Relaxed point defects in SnZrO4 (P2/c)

Each is one defect in a periodic cell, named by the atoms that it adds and removes. Nearby atoms may have rearranged, and its site needn't be the most stable one. Unless it was free, the lattice is the bulk crystal's, which may come from another functional.

Zr in place of one O atom (O63Sn16Zr17, charge +4), loosely relaxed in r2SCAN:
96
Lattice="9.7501 -5.733 -0.1018 -9.7501 -5.733 0.1018 0.2033 -5.733 -10.4884" pbc="T T T"
O 4.103 -12.12 -10.218
O -0.992 -12.032 -10.161
O 3.816 -9.405 -10.238
O -0.843 -6.323 -10.132
O -1.227 -14.802 -10.01
O -1.142 -9.222 -9.988
O -5.912 -12.217 -9.948
O -6.179 -9.327 -9.879
Zr -7.364 -11.019 -9.269
Sn 5.165 -10.552 -9.263
Zr -2.428 -13.206 -9.243
Zr 2.726 -13.08 -9.222
Zr 2.625 -8.233 -9.155
Zr -2.129 -7.436 -9.179
Sn 0.091 -10.584 -9.146
Sn -4.505 -10.311 -9.091
Sn 0.034 -15.248 -8.551
O 6.325 -9.149 -8.38
O 1.146 -12.258 -8.269
O 1.414 -6.588 -8.268
O -3.69 -11.983 -8.185
O 6.217 -11.994 -8.213
O -3.364 -9.037 -8.186
O 1.478 -9.496 -8.146
O 3.841 -11.006 -7.677
O -5.968 -10.779 -7.59
O -1.091 -13.821 -7.509
O -1.025 -10.946 -7.461
O -6.124 -8.058 -7.383
O 3.753 -8.124 -7.428
O -1.121 -7.995 -7.431
O -0.987 -5.136 -7.413
Zr 7.289 -9.692 -6.615
Sn 0.17 -6.727 -6.589
Sn 4.98 -6.72 -6.624
Sn 0.093 -12.45 -6.504
Zr -2.266 -9.57 -6.499
Sn -4.762 -6.741 -6.509
Zr 2.674 -9.798 -6.376
Zr -6.987 -9.621 -6.143
O 6.323 -7.972 -5.782
O 1.474 -13.777 -5.73
O -3.726 -10.802 -5.672
O 1.505 -8.02 -5.725
O 1.233 -5.143 -5.677
O 1.182 -10.923 -5.564
O 6.017 -10.882 -5.633
O -3.446 -7.958 -5.601
O 3.769 -6.082 -5.073
O 3.727 -11.882 -5.028
O -1.048 -12.07 -4.86
O -0.945 -6.374 -4.86
O -1.258 -3.496 -4.867
O -1.248 -9.175 -4.777
O 3.702 -9.099 -4.759
O -5.953 -9.043 -4.618
Zr 2.507 -7.406 -4.07
Zr 7.425 -7.641 -4.01
Sn 0.042 -4.761 -3.983
Sn -4.667 -10.455 -3.877
Sn 0.007 -10.48 -3.914
Sn 4.948 -10.476 -3.919
Zr -2.356 -7.52 -3.867
Zr -7.282 -7.426 -3.824
O 1.319 -9.091 -3.178
O 6.061 -6.358 -3.155
O 1.372 -3.441 -3.191
O 6.274 -9.218 -3.084
O 1.092 -12.049 -3.002
O -3.412 -9.185 -2.989
O -3.805 -6.353 -2.936
O 1.254 -6.2 -2.94
O 3.615 -7.894 -2.297
O -1.059 -5.137 -2.272
O 3.904 -5.123 -2.339
O -1.064 -10.871 -2.226
O -1.247 -7.967 -2.151
O -6 -5.117 -2.162
O -1.272 -2.296 -2.159
O -6.263 -7.969 -2.118
Zr 2.429 -9.396 -1.576
Zr 2.411 -3.992 -1.516
Sn 5.019 -6.702 -1.429
Zr -2.338 -9.619 -1.267
Sn 0.036 -6.668 -1.306
Zr -2.372 -3.895 -1.252
Sn 0.023 -0.984 -1.271
Sn -4.958 -6.709 -1.247
O 1.239 -10.802 -0.591
O 6.2 -8.038 -0.46
O -3.639 -7.985 -0.41
O 1.367 -7.936 -0.389
O 6.102 -5.194 -0.441
O 1.348 -2.318 -0.426
O -3.834 -5.171 -0.304
O 1.145 -5.158 -0.299

Zr in place of one O atom (O63Sn16Zr17, charge +6), loosely relaxed in r2SCAN:
96
Lattice="9.7501 -5.733 -0.1018 -9.7501 -5.733 0.1018 0.2033 -5.733 -10.4884" pbc="T T T"
O 3.945 -11.922 -10.272
O -5.899 -11.926 -10.167
O -0.797 -12.124 -10.076
O -1.157 -9.213 -10.111
O -0.926 -6.35 -10.055
O -1.136 -14.921 -10.013
O 3.812 -9.064 -10.01
O -5.963 -9.138 -9.905
Zr 2.584 -13.12 -9.357
Sn 5.125 -10.453 -9.283
Zr -2.289 -13.203 -9.171
Sn 0.16 -10.476 -9.235
Zr -2.276 -7.622 -9.16
Sn 0.135 -16.202 -9.122
Sn -4.689 -10.505 -9.086
Zr 2.573 -7.404 -9.12
O 1.449 -14.811 -8.384
O 6.22 -12.008 -8.357
O 1.43 -9.123 -8.403
O 6.372 -9.147 -8.42
O -3.692 -12.076 -8.154
O -3.385 -9.224 -8.225
O 1.406 -11.893 -8.147
O 1.291 -6.199 -8.034
O 4.035 -10.861 -7.573
O -1.189 -13.688 -7.475
O -0.932 -10.862 -7.535
O 3.585 -8.019 -7.467
O -5.961 -7.875 -7.486
O -5.911 -10.896 -7.438
O -1.236 -8.026 -7.403
O -0.882 -5.102 -7.357
Zr 2.496 -9.806 -6.786
Zr -7.029 -9.312 -6.791
Zr 7.404 -9.568 -6.74
Sn 0.121 -12.456 -6.58
Sn 4.873 -6.742 -6.602
Zr -2.271 -9.703 -6.515
Sn 0.048 -6.819 -6.531
Sn -4.584 -6.674 -6.541
O 1.381 -8.067 -5.674
O 6.186 -7.994 -5.743
O -3.74 -10.918 -5.584
O -8.317 -8.094 -5.6
O -3.403 -8.033 -5.581
O 1.274 -10.994 -5.526
O -3.468 -5.218 -5.534
O 8.496 -8.891 -5.111
O -1.138 -11.95 -4.988
O 3.695 -9.439 -5.014
O 3.588 -6.451 -4.926
O -5.769 -6.448 -4.86
O -1.185 -9.148 -4.793
O -6.238 -9.39 -4.743
O -0.673 -6.043 -4.737
Zr 7.243 -7.417 -4.105
Sn 5.045 -10.58 -4.02
Sn -0.003 -10.571 -3.919
Sn -4.549 -10.242 -3.904
Zr 2.523 -8.237 -3.943
Zr -7.247 -7.416 -3.907
Zr -2.208 -7.448 -3.917
Zr 2.379 -5.257 -3.893
Sn -0.549 -4.178 -3.559
O 6.357 -9.239 -3.217
O 5.889 -6.25 -3.12
O 1.343 -3.642 -3.143
O 1.052 -12.199 -3.006
O -3.393 -9.02 -2.971
O 1.319 -6.6 -2.978
O 1.367 -9.478 -2.912
O -3.635 -6.327 -2.915
O 3.7 -5.032 -2.426
O -1.196 -2.439 -2.359
O -1.191 -11.01 -2.273
O -5.922 -5.198 -2.271
O 3.658 -8.099 -2.233
O -6.213 -8.016 -2.191
O -1.192 -8.032 -2.209
O -1.155 -5.258 -2.067
Sn 4.865 -6.708 -1.407
Sn -4.858 -6.756 -1.289
Sn 0.081 -6.788 -1.296
Sn -0.06 -1.012 -1.289
Zr -2.349 -9.594 -1.231
Zr -2.598 -3.914 -1.215
Zr 2.549 -9.83 -1.139
Zr 2.503 -3.734 -1.073
O 6.203 -7.969 -0.558
O 5.928 -5.091 -0.56
O 1.406 -8.071 -0.482
O -3.542 -7.991 -0.403
O 1.179 -5.196 -0.4
O 1.301 -2.256 -0.42
O 1.071 -10.951 -0.29
O -3.767 -5.222 -0.258

Zr in place of one O atom (O63Sn16Zr17, charge -2), loosely relaxed in r2SCAN:
96
Lattice="9.7501 -5.733 -0.1018 -9.7501 -5.733 0.1018 0.2033 -5.733 -10.4884" pbc="T T T"
O 3.571 -14.829 -10.365
O 4.045 -12.154 -10.156
O 3.753 -9.38 -10.177
O -1.29 -14.838 -10.085
O -5.868 -12.267 -10.089
O -0.982 -12.019 -10.127
O -0.85 -6.19 -10.107
O -1.058 -9.158 -10.017
Zr 2.605 -13.329 -9.286
Zr -2.393 -13.247 -9.225
Sn 0.162 -10.552 -9.169
Sn 5.072 -10.559 -9.242
Zr 2.639 -7.839 -9.199
Sn -4.401 -10.27 -9.129
Zr -2.076 -7.424 -9.079
Zr -7.146 -10.726 -8.999
Sn 0.032 -15.733 -8.901
O 6.325 -9.205 -8.38
O 1.164 -12.228 -8.289
O 6.184 -12.046 -8.27
O 1.29 -6.591 -8.301
O 1.509 -9.408 -8.248
O -3.107 -9.054 -8.19
O -3.585 -12.079 -8.112
O 3.93 -10.895 -7.551
O -1.138 -13.831 -7.522
O -0.996 -10.901 -7.496
O 3.767 -8.13 -7.452
O -6.057 -7.951 -7.376
O -1.059 -7.985 -7.362
O -1.093 -5.206 -7.415
O -6.141 -11.048 -7.1
Sn 0.055 -12.441 -6.573
Zr 7.346 -9.611 -6.628
Sn 0.213 -6.67 -6.57
Sn 4.952 -6.705 -6.588
Zr 2.618 -9.683 -6.517
Zr -2.249 -9.614 -6.462
Sn -4.741 -6.709 -6.497
Zr -7.217 -9.472 -6.384
O 1.342 -13.69 -5.652
O 1.516 -7.976 -5.728
O 6.308 -7.977 -5.727
O 1.167 -10.881 -5.649
O 6.081 -10.87 -5.635
O -3.675 -10.825 -5.598
O -3.413 -7.967 -5.627
O 1.199 -5.119 -5.601
O -1.084 -12.03 -4.892
O -1.215 -9.163 -4.754
O 3.651 -9.188 -4.798
O -0.964 -6.35 -4.837
O 3.97 -6.373 -4.783
O -5.937 -6.265 -4.845
O -1.257 -3.458 -4.815
O -6.028 -9.158 -4.705
Sn 0.052 -10.504 -3.956
Zr 7.39 -7.573 -3.987
Zr 2.494 -7.467 -3.993
Sn 0.049 -4.739 -3.954
Sn -4.763 -10.477 -3.869
Sn 4.95 -10.473 -3.949
Zr -2.365 -7.514 -3.897
Zr -7.231 -7.526 -3.838
O 1.288 -9.094 -3.21
O 6.267 -9.182 -3.083
O 1.366 -3.448 -3.126
O 1.145 -12.04 -3.04
O -3.468 -9.175 -3.024
O -3.775 -6.349 -2.976
O 6.127 -6.285 -3.006
O 1.189 -6.233 -2.961
O 3.609 -7.952 -2.311
O -1.085 -5.098 -2.264
O 3.858 -5.14 -2.267
O -1.011 -10.824 -2.226
O -1.332 -7.958 -2.166
O -5.975 -5.14 -2.221
O -1.252 -2.211 -2.167
O -6.197 -8.015 -2.145
Zr 2.368 -9.547 -1.536
Sn 4.94 -6.744 -1.366
Zr 2.418 -3.955 -1.403
Zr -2.438 -9.657 -1.318
Sn -4.922 -6.69 -1.258
Sn -0.035 -6.668 -1.331
Sn 0.078 -0.929 -1.253
Zr -2.362 -3.83 -1.235
O 1.308 -10.926 -0.513
O 1.199 -7.981 -0.513
O 1.3 -2.358 -0.482
O -3.629 -8.007 -0.431
O -3.663 -5.189 -0.413
O 1.099 -5.168 -0.367
O 6.026 -5.168 -0.422
O -3.498 -2.265 -0.308

Zr in place of one O atom (O63Sn16Zr17, charge +3, atomic moments summing to 0.6 μB), loosely relaxed in r2SCAN:
96
Lattice="9.7501 -5.733 -0.1018 -9.7501 -5.733 0.1018 0.2033 -5.733 -10.4884" pbc="T T T"
O 4.078 -12.123 -10.215
O 3.802 -9.378 -10.215
O -0.967 -12.041 -10.143
O -0.85 -6.329 -10.127
O -1.299 -14.796 -10.05
O -1.126 -9.225 -9.998
O -5.886 -12.127 -9.917
O -6.11 -9.304 -9.911
Zr -2.44 -13.2 -9.279
Sn 5.144 -10.55 -9.259
Zr 2.74 -13.13 -9.182
Zr -7.446 -10.86 -9.154
Zr 2.65 -8.087 -9.181
Zr -2.142 -7.459 -9.181
Sn 0.126 -10.569 -9.149
Sn -4.525 -10.382 -9.109
Sn -0.071 -15.334 -8.597
O 6.32 -9.153 -8.38
O 1.175 -12.238 -8.265
O -3.65 -11.999 -8.157
O 6.197 -12.021 -8.245
O 1.515 -9.442 -8.199
O -3.36 -9.094 -8.22
O 1.438 -6.574 -8.203
O 3.854 -10.997 -7.662
O -1.1 -13.83 -7.531
O -0.998 -10.935 -7.468
O -5.917 -10.803 -7.543
O 3.768 -8.12 -7.425
O -6.072 -8.048 -7.354
O -1.124 -8.007 -7.434
O -1.054 -5.164 -7.358
Zr 7.273 -9.654 -6.6
Sn 0.153 -6.731 -6.577
Sn 4.974 -6.707 -6.616
Sn 0.097 -12.458 -6.523
Zr -2.276 -9.587 -6.516
Sn -4.745 -6.736 -6.506
Zr 2.666 -9.774 -6.42
Zr -7.008 -9.629 -6.175
O 6.311 -7.957 -5.756
O 1.465 -13.773 -5.735
O 1.49 -8.027 -5.72
O 1.22 -5.147 -5.663
O 1.186 -10.913 -5.591
O 6.026 -10.88 -5.635
O -3.716 -10.811 -5.649
O -3.426 -7.96 -5.615
O 3.766 -6.098 -5.051
O 3.746 -11.897 -5.018
O -1.046 -12.076 -4.878
O -1.259 -3.488 -4.85
O -1.25 -9.187 -4.784
O 3.696 -9.111 -4.774
O -0.942 -6.388 -4.837
O -5.952 -9.04 -4.636
Zr 2.499 -7.426 -4.064
Zr 7.434 -7.621 -3.99
Sn 0.039 -4.766 -3.974
Sn -4.693 -10.462 -3.878
Sn 0.02 -10.485 -3.933
Sn 4.95 -10.477 -3.925
Zr -2.364 -7.523 -3.867
Zr -7.27 -7.439 -3.838
O 1.329 -9.108 -3.17
O 1.382 -3.457 -3.19
O 6.281 -9.216 -3.091
O 6.063 -6.344 -3.135
O 1.089 -12.063 -3.031
O -3.433 -9.184 -3.007
O -3.807 -6.358 -2.943
O 1.242 -6.227 -2.941
O 3.617 -7.9 -2.304
O -1.058 -5.141 -2.263
O 3.894 -5.116 -2.328
O -1.052 -10.868 -2.233
O -5.987 -5.108 -2.176
O -1.254 -2.282 -2.154
O -6.265 -7.96 -2.116
O -1.259 -7.973 -2.15
Zr 2.441 -9.422 -1.549
Zr 2.406 -3.98 -1.492
Sn 5.001 -6.704 -1.421
Zr -2.37 -9.637 -1.299
Sn 0.039 -6.686 -1.297
Zr -2.364 -3.889 -1.255
Sn 0.049 -0.961 -1.263
Sn -4.976 -6.685 -1.241
O 1.302 -10.844 -0.612
O 6.212 -8.031 -0.479
O -3.673 -7.988 -0.429
O 1.362 -7.961 -0.369
O 6.076 -5.188 -0.443
O 1.345 -2.329 -0.446
O -3.788 -5.191 -0.311
O 1.135 -5.158 -0.321

Zr in place of one O atom (O63Sn16Zr17, charge +1, atomic moments summing to 0.7 μB), loosely relaxed in r2SCAN:
96
Lattice="9.7501 -5.733 -0.1018 -9.7501 -5.733 0.1018 0.2033 -5.733 -10.4884" pbc="T T T"
O 4.048 -12.161 -10.174
O 3.771 -9.345 -10.174
O -0.906 -6.334 -10.165
O -1.308 -14.823 -10.052
O -0.933 -12.067 -10.122
O -6.016 -9.313 -9.982
O -1.117 -9.224 -10.005
O -5.785 -12.088 -9.942
Zr -2.428 -13.221 -9.302
Zr 2.707 -13.282 -9.152
Sn 0.16 -10.556 -9.162
Sn 5.088 -10.551 -9.245
Sn -4.501 -10.441 -9.151
Zr 2.637 -7.887 -9.18
Zr -2.167 -7.47 -9.18
Zr -7.45 -10.764 -9.075
Sn -0.028 -15.395 -8.609
O 6.314 -9.159 -8.385
O 1.202 -12.226 -8.275
O 6.177 -12.036 -8.262
O 1.526 -9.399 -8.24
O -3.358 -9.134 -8.245
O 1.354 -6.606 -8.169
O -3.593 -12.01 -8.135
O 3.902 -10.923 -7.579
O -1.093 -13.836 -7.548
O -0.973 -10.909 -7.476
O -5.869 -10.807 -7.524
O 3.763 -8.064 -7.427
O -1.166 -8.004 -7.424
O -6.045 -8.012 -7.309
O -1.102 -5.161 -7.325
Sn 0.104 -12.448 -6.551
Zr 7.275 -9.621 -6.599
Sn 0.115 -6.72 -6.562
Sn 4.985 -6.681 -6.609
Zr 2.632 -9.706 -6.484
Zr -2.291 -9.599 -6.527
Sn -4.733 -6.714 -6.484
Zr -7.085 -9.626 -6.251
O 1.435 -13.766 -5.732
O 1.456 -8.023 -5.704
O 6.31 -7.938 -5.738
O 1.207 -10.912 -5.618
O 6.051 -10.872 -5.627
O -3.701 -10.817 -5.612
O -3.412 -7.967 -5.618
O 1.206 -5.158 -5.62
O 3.79 -11.947 -4.957
O 3.779 -6.138 -5.022
O -1.04 -12.076 -4.901
O -1.243 -9.203 -4.794
O 3.686 -9.124 -4.803
O -0.968 -6.387 -4.819
O -1.261 -3.474 -4.833
O -5.971 -9.066 -4.659
Zr 2.493 -7.447 -4.053
Sn 0.042 -10.498 -3.958
Zr 7.43 -7.588 -3.979
Sn 0.035 -4.763 -3.957
Sn -4.736 -10.463 -3.866
Sn 4.948 -10.469 -3.937
Zr -7.255 -7.484 -3.851
Zr -2.365 -7.548 -3.865
O 1.343 -9.139 -3.179
O 1.385 -3.472 -3.158
O 1.101 -12.076 -3.053
O 6.287 -9.206 -3.103
O 6.049 -6.337 -3.101
O -3.447 -9.199 -3.001
O -3.779 -6.353 -2.957
O 1.202 -6.273 -2.968
O -1.057 -10.876 -2.266
O 3.616 -7.916 -2.317
O -1.069 -5.143 -2.256
O 3.858 -5.117 -2.306
O -5.953 -5.094 -2.176
O -1.242 -2.267 -2.164
O -6.245 -7.957 -2.119
O -1.269 -7.994 -2.145
Zr 2.432 -9.457 -1.528
Sn 4.954 -6.709 -1.393
Zr 2.416 -3.938 -1.424
Zr -2.384 -9.671 -1.292
Sn -4.947 -6.679 -1.263
Sn 0.034 -6.694 -1.306
Zr -2.356 -3.869 -1.263
Sn 0.061 -0.934 -1.265
O 1.303 -10.858 -0.613
O -3.662 -8.005 -0.454
O 6.215 -8.029 -0.493
O 1.343 -2.302 -0.459
O 1.363 -7.959 -0.427
O 6.03 -5.174 -0.435
O 1.103 -5.134 -0.367
O -3.696 -5.222 -0.329

Zr in place of one O atom (O63Sn16Zr17, charge +5, atomic moments summing to 0.7 μB), loosely relaxed in r2SCAN:
96
Lattice="9.7501 -5.733 -0.1018 -9.7501 -5.733 0.1018 0.2033 -5.733 -10.4884" pbc="T T T"
O -1.204 -14.744 -10.155
O 4.089 -12.082 -10.239
O -1.004 -12.002 -10.192
O 3.803 -9.385 -10.233
O -0.863 -6.234 -10.058
O -5.899 -12.221 -9.961
O -1.126 -9.205 -9.985
O -6.155 -9.32 -9.861
Sn 5.17 -10.537 -9.276
Zr -2.321 -13.221 -9.158
Zr 2.707 -13.037 -9.247
Zr -7.214 -11.019 -9.189
Zr 2.595 -8.244 -9.158
Sn -0.241 -16.001 -9.058
Sn 0.092 -10.592 -9.141
Sn -4.445 -10.315 -9.098
Zr -2.17 -7.528 -9.112
O 6.396 -9.205 -8.395
O 1.16 -12.226 -8.255
O 6.161 -12.071 -8.282
O 1.377 -6.524 -8.262
O -3.7 -12.014 -8.211
O -3.33 -9.065 -8.152
O 1.452 -9.478 -8.127
O 3.856 -10.974 -7.681
O -1.083 -13.878 -7.523
O -1.069 -11.01 -7.496
O -5.922 -10.748 -7.549
O -1.085 -8.056 -7.407
O 3.728 -8.095 -7.444
O -6.167 -8.037 -7.394
O -1.061 -5.277 -7.41
Zr 7.358 -9.626 -6.591
Sn 4.974 -6.725 -6.626
Sn 0.081 -12.511 -6.52
Zr -2.236 -9.624 -6.455
Sn 0.182 -6.769 -6.531
Sn -4.764 -6.722 -6.522
Zr 2.664 -9.817 -6.365
Zr -6.998 -9.566 -6.115
O 6.323 -7.966 -5.77
O 1.487 -13.75 -5.68
O -3.723 -10.827 -5.665
O 1.523 -8.027 -5.693
O 1.223 -5.112 -5.707
O 1.162 -10.924 -5.569
O 6.059 -10.882 -5.647
O -3.442 -7.961 -5.644
O 3.764 -6.09 -5.065
O 3.732 -11.86 -5.041
O -1.05 -12.051 -4.861
O -1.242 -9.158 -4.756
O 3.714 -9.093 -4.761
O -0.927 -6.341 -4.847
O -1.224 -3.455 -4.835
O -5.956 -9.02 -4.599
Zr 7.429 -7.612 -3.993
Zr 2.532 -7.418 -4.033
Sn 0.079 -4.732 -3.98
Sn -4.698 -10.471 -3.892
Sn 0.012 -10.473 -3.905
Sn 4.968 -10.461 -3.933
Zr -2.373 -7.466 -3.925
Zr -7.258 -7.383 -3.783
O 1.322 -9.085 -3.151
O 1.385 -3.404 -3.17
O 6.284 -9.198 -3.08
O -3.478 -9.131 -3.06
O 6.064 -6.333 -3.136
O 1.125 -11.983 -2.939
O -3.788 -6.321 -2.939
O 1.27 -6.185 -2.934
O 3.621 -7.931 -2.256
O -1.024 -5.097 -2.273
O 3.888 -5.144 -2.349
O -1.066 -10.842 -2.192
O -1.28 -7.926 -2.205
O -6.015 -5.145 -2.18
O -6.248 -7.971 -2.093
O -1.288 -2.245 -2.121
Zr 2.427 -9.426 -1.559
Zr 2.42 -4.007 -1.516
Zr -2.444 -9.545 -1.372
Sn 5.027 -6.704 -1.413
Sn -4.918 -6.713 -1.252
Sn 0.028 -6.675 -1.317
Zr -2.355 -3.901 -1.262
Sn 0.014 -0.96 -1.264
O 6.097 -5.155 -0.467
O 1.155 -10.753 -0.42
O -3.615 -7.954 -0.374
O 1.364 -7.946 -0.386
O 1.312 -2.28 -0.406
O 1.161 -5.166 -0.285
O -3.85 -5.118 -0.347
O -3.532 -2.292 -0.329

Zr in place of one O atom (O63Sn16Zr17, charge -1, atomic moments summing to 0.7 μB), loosely relaxed in r2SCAN:
96
Lattice="9.7501 -5.733 -0.1018 -9.7501 -5.733 0.1018 0.2033 -5.733 -10.4884" pbc="T T T"
O 3.518 -14.831 -10.337
O 4.046 -12.147 -10.167
O 3.741 -9.396 -10.184
O -1.305 -14.844 -10.093
O -5.874 -12.287 -10.065
O -0.986 -12.022 -10.123
O -0.837 -6.193 -10.095
O -1.062 -9.159 -10.016
Zr 2.612 -13.288 -9.278
Zr -2.393 -13.247 -9.22
Sn 0.152 -10.556 -9.165
Sn 5.081 -10.556 -9.246
Zr 2.63 -7.89 -9.209
Sn -4.391 -10.27 -9.127
Zr -2.083 -7.433 -9.079
Zr -7.129 -10.741 -9.006
Sn 0.001 -15.781 -8.945
O 6.328 -9.203 -8.379
O 1.166 -12.22 -8.275
O 6.189 -12.041 -8.273
O 1.34 -6.584 -8.285
O 1.507 -9.416 -8.244
O -3.108 -9.056 -8.19
O -3.59 -12.073 -8.105
O 3.929 -10.894 -7.56
O -1.134 -13.831 -7.519
O -0.995 -10.904 -7.487
O 3.763 -8.127 -7.457
O -1.053 -7.989 -7.368
O -6.048 -7.945 -7.379
O -1.079 -5.21 -7.416
O -6.129 -11.038 -7.117
Sn 0.056 -12.446 -6.565
Zr 7.355 -9.613 -6.629
Sn 0.217 -6.681 -6.566
Sn 4.954 -6.715 -6.591
Zr 2.623 -9.693 -6.501
Zr -2.248 -9.615 -6.461
Sn -4.734 -6.7 -6.496
Zr -7.196 -9.467 -6.379
O 1.361 -13.687 -5.656
O 1.524 -7.98 -5.727
O 6.309 -7.976 -5.732
O 1.166 -10.881 -5.638
O 6.085 -10.867 -5.632
O -3.683 -10.826 -5.604
O -3.411 -7.965 -5.633
O 1.209 -5.111 -5.618
O -1.076 -12.034 -4.886
O -1.218 -9.16 -4.753
O 3.653 -9.19 -4.787
O 3.964 -6.37 -4.802
O -5.936 -6.257 -4.847
O -0.955 -6.35 -4.841
O -1.255 -3.457 -4.817
O -6.033 -9.138 -4.714
Sn 0.046 -10.498 -3.95
Zr 7.393 -7.575 -3.988
Zr 2.493 -7.465 -3.991
Sn 0.052 -4.739 -3.96
Sn -4.767 -10.476 -3.886
Sn 4.956 -10.475 -3.944
Zr -2.368 -7.503 -3.905
Zr -7.23 -7.501 -3.824
O 1.282 -9.086 -3.203
O 6.27 -9.183 -3.082
O 1.372 -3.446 -3.139
O 1.141 -12.034 -3.027
O -3.483 -9.174 -3.044
O -3.781 -6.351 -2.97
O 6.12 -6.284 -3.02
O 1.194 -6.227 -2.955
O 3.606 -7.946 -2.299
O -1.079 -5.096 -2.266
O 3.861 -5.135 -2.291
O -1.01 -10.817 -2.215
O -1.342 -7.953 -2.17
O -5.975 -5.14 -2.21
O -1.255 -2.205 -2.162
O -6.207 -8.007 -2.135
Zr 2.366 -9.542 -1.541
Sn 4.948 -6.736 -1.375
Zr 2.408 -3.971 -1.423
Zr -2.451 -9.644 -1.335
Sn -0.04 -6.671 -1.327
Sn 0.076 -0.93 -1.251
Sn -4.923 -6.69 -1.247
Zr -2.359 -3.834 -1.237
O 1.32 -10.931 -0.498
O 1.184 -7.985 -0.482
O 1.295 -2.365 -0.485
O -3.636 -8.007 -0.427
O -3.667 -5.191 -0.412
O 1.101 -5.175 -0.358
O 6.024 -5.166 -0.433
O -3.506 -2.265 -0.312

Sn in place of one O atom (O63Sn17Zr16, charge +2), loosely relaxed in r2SCAN:
96
Lattice="9.7501 -5.733 -0.1018 -9.7501 -5.733 0.1018 0.2033 -5.733 -10.4884" pbc="T T T"
O 4.011 -12.069 -10.184
O -0.91 -6.435 -10.248
O -1.297 -14.896 -10.136
O -0.926 -12.058 -10.113
O 3.747 -9.246 -10.102
O -5.805 -12.072 -10.029
O -1.157 -9.239 -10.045
O -6.101 -9.214 -9.871
Sn 0.201 -16.324 -9.637
Zr -2.315 -13.304 -9.26
Zr 2.744 -13.182 -9.166
Sn 0.175 -10.509 -9.185
Sn 5.08 -10.482 -9.243
Zr -2.277 -7.599 -9.183
Zr 2.599 -7.616 -9.205
Sn -4.693 -10.505 -9.145
O 6.353 -9.18 -8.356
O 6.178 -12.02 -8.265
O 1.505 -9.28 -8.281
O -3.419 -9.188 -8.273
O 1.244 -6.437 -8.251
O 1.216 -12.17 -8.207
O -3.58 -12.065 -8.202
O 3.864 -10.966 -7.611
Sn 0.574 -14.985 -7.467
O -5.841 -10.948 -7.513
O -0.963 -10.804 -7.484
O 3.73 -8.044 -7.469
O -1.049 -13.73 -7.408
O -1.212 -7.94 -7.433
O -6.071 -8.084 -7.297
O -0.909 -5.027 -7.218
Zr 7.275 -9.67 -6.589
Zr 2.613 -9.622 -6.559
Sn 5.022 -6.724 -6.647
Zr -2.325 -9.566 -6.517
Sn -4.77 -6.714 -6.496
Sn 0.145 -6.732 -6.55
Sn 0.109 -12.223 -6.445
Zr -6.794 -9.809 -6.192
O 6.311 -7.976 -5.752
O 1.483 -7.961 -5.681
O 1.344 -13.628 -5.588
O 6.038 -10.89 -5.628
O -3.725 -10.812 -5.632
O 1.182 -10.723 -5.564
O -3.437 -7.948 -5.637
O 1.257 -5.093 -5.593
O 3.792 -11.971 -4.962
O 3.777 -6.129 -5.038
O -1.102 -11.956 -4.84
O -1.254 -9.146 -4.794
O 3.684 -9.117 -4.829
O -0.936 -6.355 -4.818
O -1.24 -3.482 -4.833
O -5.96 -9.07 -4.57
Zr 7.42 -7.604 -4.024
Zr 2.518 -7.507 -3.966
Sn 4.904 -10.471 -3.945
Sn 0.033 -10.386 -3.863
Zr -2.362 -7.495 -3.884
Sn 0.068 -4.75 -3.905
Sn -4.711 -10.495 -3.847
Zr -7.247 -7.495 -3.836
O 1.071 -12.069 -3.128
O 6.252 -9.21 -3.128
O -3.48 -9.148 -3.052
O 6.055 -6.349 -3.093
O 1.375 -3.46 -3.068
O 1.378 -9.118 -3.038
O -3.773 -6.313 -2.939
O 1.209 -6.29 -2.946
O 3.863 -5.147 -2.304
O -1.08 -10.883 -2.214
O -1.267 -7.993 -2.183
O 3.611 -7.97 -2.228
O -1.071 -5.18 -2.24
O -5.997 -5.129 -2.194
O -1.286 -2.358 -2.224
O -6.249 -7.969 -2.067
Sn 4.946 -6.712 -1.388
Zr 2.465 -3.937 -1.353
Sn 0.056 -1.121 -1.444
Zr -2.462 -9.627 -1.338
Zr 2.491 -9.549 -1.333
Sn -4.93 -6.698 -1.257
Sn 0.043 -6.735 -1.286
Zr -2.429 -3.956 -1.292
O 1.213 -11.023 -0.692
O 6.185 -8.034 -0.518
O -3.621 -7.976 -0.43
O 6.005 -5.168 -0.433
O 1.302 -2.349 -0.435
O 1.318 -8.018 -0.31
O 1.143 -5.193 -0.339
O -3.805 -5.147 -0.341
